Relaxed structures: P4/nmm HfSiS(001) on F-43m BeSe(110)

3 cells of HfSiS(001) on 2 of BeSe(110), with [100] along [1-10]; the film is strained by +3.7% and −2.2% in the plane and −0.3% along its normal. The learned potential PET-MAD placed the film on the substrate, for up to three pairs of terminations. DFT then relaxed up to 6 Å on each side of the interface, with the rest of the substrate held and the rest of the film rigid, and the same atoms of each slab alone.

The strained slab of P4/nmm HfSiS(001) alone (12 Hf, 12 S and 12 Si atoms), relaxed in r2SCAN+rVV10:
36
Lattice="3.6455 0 0 0 10.311 0 0 0 28" pbc="T T F"
S 0.001 1.148 6.924
S 0.001 4.585 6.924
S 0.001 8.022 6.924
Hf 1.824 2.867 7.895
Hf 1.824 6.304 7.895
Hf 1.824 9.741 7.895
Si 1.824 1.148 10.033
Si 0.001 2.866 10.012
Si 1.824 4.585 10.033
Si 0.001 6.303 10.012
Si 1.824 8.022 10.033
Si 0.001 9.74 10.012
Hf 0.001 1.148 12.164
Hf 0.001 4.585 12.164
Hf 0.001 8.022 12.164
S 1.824 2.866 13.042
S 1.824 6.303 13.042
S 1.824 9.74 13.042
S 0.001 1.148 14.969
S 0.001 4.585 14.969
S 0.001 8.022 14.969
Hf 1.824 2.866 15.847
Hf 1.824 6.303 15.847
Hf 1.824 9.74 15.847
Si 1.823 1.149 17.98
Si 3.644 2.868 17.957
Si 1.823 4.586 17.98
Si 3.644 6.305 17.957
Si 1.823 8.023 17.98
Si 3.644 9.742 17.957
Hf 0.003 1.15 20.08
Hf 0.003 4.587 20.08
Hf 0.003 8.024 20.08
S 1.825 2.869 21.041
S 1.825 6.306 21.041
S 1.825 9.743 21.041
